Relaxed structures: Al0.0625Ga0.9375As0.5Sb0.5/In0.4375Al0.1875Ga0.375As on InP(110)

Each layer is strained to the substrate's lattice, and an alloy is one quasirandom cell.

Bulk Al0.0625Ga0.9375As0.5Sb0.5, strained in its (110) plane (1 Al, 8 As, 15 Ga and 8 Sb atoms), relaxed in r2SCAN+rVV10:
32
Lattice="8.3226 0 0 0 11.77 0 0 0 8.3208" pbc="T T T"
Ga 4.161 5.992 0.921
Al 0.119 11.767 0.92
Sb 2.051 4.466 1.013
Sb 6.276 4.464 1.002
Ga 0.006 6.089 1.04
As 2.041 10.237 1.007
Sb 6.264 10.252 1.017
Ga 4.04 11.66 1.04
Sb 0.035 1.431 3.148
Ga 6.238 2.943 3.12
Sb 4.138 7.398 3.149
Ga 1.984 8.916 3.126
Sb 4.121 1.422 3.155
Ga 2.076 3.057 3.241
As 0.035 7.411 3.156
Ga 6.35 8.827 3.232
As 2.042 4.474 5.245
Sb 6.265 4.458 5.236
Ga 0.094 5.987 5.208
As 2.051 10.248 5.228
As 6.278 10.244 5.238
Ga 4.162 11.565 5.206
Ga 4.052 5.885 5.308
Ga 0.007 11.673 5.295
As 0.045 1.418 7.241
Ga 1.98 2.946 7.176
As 4.128 7.409 7.237
Ga 6.241 8.734 7.183
Sb 4.134 1.419 7.251
Ga 6.358 2.832 7.277
As 0.026 7.409 7.251
Ga 2.073 8.824 7.269

Bulk In0.4375Al0.1875Ga0.375As, strained in its (110) plane (3 Al, 16 As, 6 Ga and 7 In atoms), relaxed in r2SCAN+rVV10:
32
Lattice="8.3226 0 0 0 11.77 0 0 0 8.2218" pbc="T T T"
As 6.137 10.329 0.939
As 2.085 4.443 1.013
As 6.246 4.64 1.026
Ga 0.052 5.92 1.012
Ga 4.116 5.908 1.015
As 2.186 10.195 1.031
In 0.048 11.743 1.009
Ga 4.109 11.738 1.008
As 4.063 1.449 2.976
Al 2.116 2.981 3.046
In 6.206 2.984 3.043
As 0.107 7.365 2.98
As 0.098 1.568 3.083
As 4.053 7.259 3.085
Al 2.114 8.762 3.051
In 6.207 8.77 3.052
As 2.196 4.332 5.144
As 6.139 4.533 5.136
As 2.081 10.077 5.137
In 0.058 5.902 5.157
Ga 4.112 5.899 5.153
As 6.245 10.213 5.237
In 0.054 11.737 5.156
In 4.112 11.731 5.155
As 0.104 1.597 7.191
Al 2.114 2.99 7.223
In 6.202 2.99 7.229
As 4.143 7.336 7.197
Ga 2.109 8.768 7.23
Ga 6.203 8.783 7.236
As 4.049 1.476 7.297
As 0.007 7.442 7.299

A superlattice of the two layers (8 Al, 48 As, 42 Ga, 14 In and 16 Sb atoms), relaxed in r2SCAN:
128
Lattice="8.3226 0 0 0 11.77 0 0 0 33.0851" pbc="T T T"
Al 0.135 0.004 0.949
Sb 2.068 4.491 1.036
Ga 4.149 6.045 0.974
As 2.07 10.262 1.012
Sb 6.25 10.304 1.035
Ga 4.039 11.739 0.987
Sb 6.27 4.566 1.131
Ga 0.031 6.127 1.143
Sb 0.045 1.459 3.172
Sb 4.115 1.459 3.15
Ga 6.241 2.964 3.177
As 0.051 7.486 3.217
Sb 4.139 7.462 3.19
Ga 2.004 8.985 3.169
Ga 2.078 3.103 3.274
Ga 6.349 8.889 3.266
Ga 4.165 11.621 5.224
As 2.039 4.524 5.279
Sb 6.27 4.499 5.279
Ga 4.056 5.928 5.337
Ga 0.091 6.043 5.252
As 2.053 10.31 5.268
As 6.28 10.297 5.279
Ga 0.007 11.729 5.331
Ga 1.983 3.004 7.22
Ga 6.243 8.787 7.229
As 0.048 1.476 7.274
Sb 4.139 1.479 7.271
Ga 6.363 2.889 7.327
As 0.027 7.46 7.292
As 4.131 7.453 7.271
Ga 2.076 8.872 7.297
Al 0.123 0.046 9.263
Ga 4.159 6.045 9.283
Sb 2.053 4.515 9.389
Sb 6.277 4.517 9.372
Ga 0.009 6.141 9.397
As 2.042 10.289 9.353
Sb 6.262 10.313 9.378
Ga 4.035 11.716 9.379
Sb 0.042 1.473 11.489
Sb 4.116 1.46 11.511
Ga 6.238 2.974 11.476
As 0.04 7.481 11.493
Sb 4.138 7.467 11.506
Ga 1.988 8.984 11.484
Ga 2.078 3.108 11.625
Ga 6.351 8.889 11.597
Ga 0.083 6.056 13.53
As 2.042 4.543 13.621
Sb 6.262 4.52 13.561
As 2.049 10.295 13.602
As 6.28 10.284 13.625
Ga 4.166 11.616 13.577
Ga 4.061 5.944 13.651
Ga 0.003 11.742 13.651
As 0.025 1.556 15.544
Sb 4.144 1.486 15.617
Ga 2.002 3.037 15.583
Ga 6.332 2.964 15.648
As 0.02 7.418 15.597
As 4.137 7.388 15.638
Ga 2.091 8.81 15.607
Ga 6.227 8.793 15.601
As 6.26 4.531 17.537
As 2.066 4.416 17.63
Ga 0.037 5.881 17.559
Ga 4.126 5.853 17.596
As 6.154 10.282 17.572
In 0.039 11.734 17.626
As 2.16 10.165 17.673
Ga 4.11 11.664 17.689
As 4.059 1.411 19.62
In 6.2 2.953 19.627
As 0.095 7.295 19.56
As 0.093 1.542 19.704
Al 2.112 2.942 19.66
As 4.059 7.187 19.685
Al 2.106 8.687 19.653
In 6.208 8.707 19.665
As 6.132 4.482 21.733
As 2.08 10.014 21.736
As 2.193 4.287 21.756
In 0.051 5.847 21.754
Ga 4.108 5.852 21.768
As 6.241 10.163 21.84
In 0.055 11.681 21.759
In 4.105 11.679 21.779
As 0.104 1.535 23.802
Al 2.108 2.936 23.826
In 6.202 2.929 23.823
As 4.138 7.291 23.806
Ga 2.1 8.717 23.836
Ga 6.201 8.735 23.838
As 4.042 1.423 23.915
As 0.002 7.388 23.901
As 2.08 4.394 25.828
As 6.244 4.585 25.84
Ga 0.048 5.869 25.842
Ga 4.115 5.854 25.837
As 6.135 10.274 25.767
Ga 4.105 11.683 25.842
As 2.18 10.138 25.866
In 0.044 11.691 25.853
As 4.061 1.409 27.796
Al 2.112 2.932 27.85
As 0.102 7.295 27.831
As 0.093 1.528 27.926
In 6.203 2.949 27.87
As 4.053 7.194 27.911
Al 2.11 8.692 27.879
In 6.205 8.707 27.872
As 2.193 4.272 29.945
As 2.083 10.028 29.947
As 6.139 4.472 29.988
In 0.062 5.837 30.027
Ga 4.106 5.847 29.992
As 6.244 10.177 30.034
In 0.06 11.674 29.982
In 4.107 11.678 29.956
Al 2.1 2.892 31.981
In 6.23 2.869 32.042
As 4.141 7.358 31.984
Ga 6.227 8.731 32.008
As 4.045 1.412 32.099
As 0.125 1.457 32.08
As 0.017 7.428 32.143
Ga 2.091 8.782 32.076
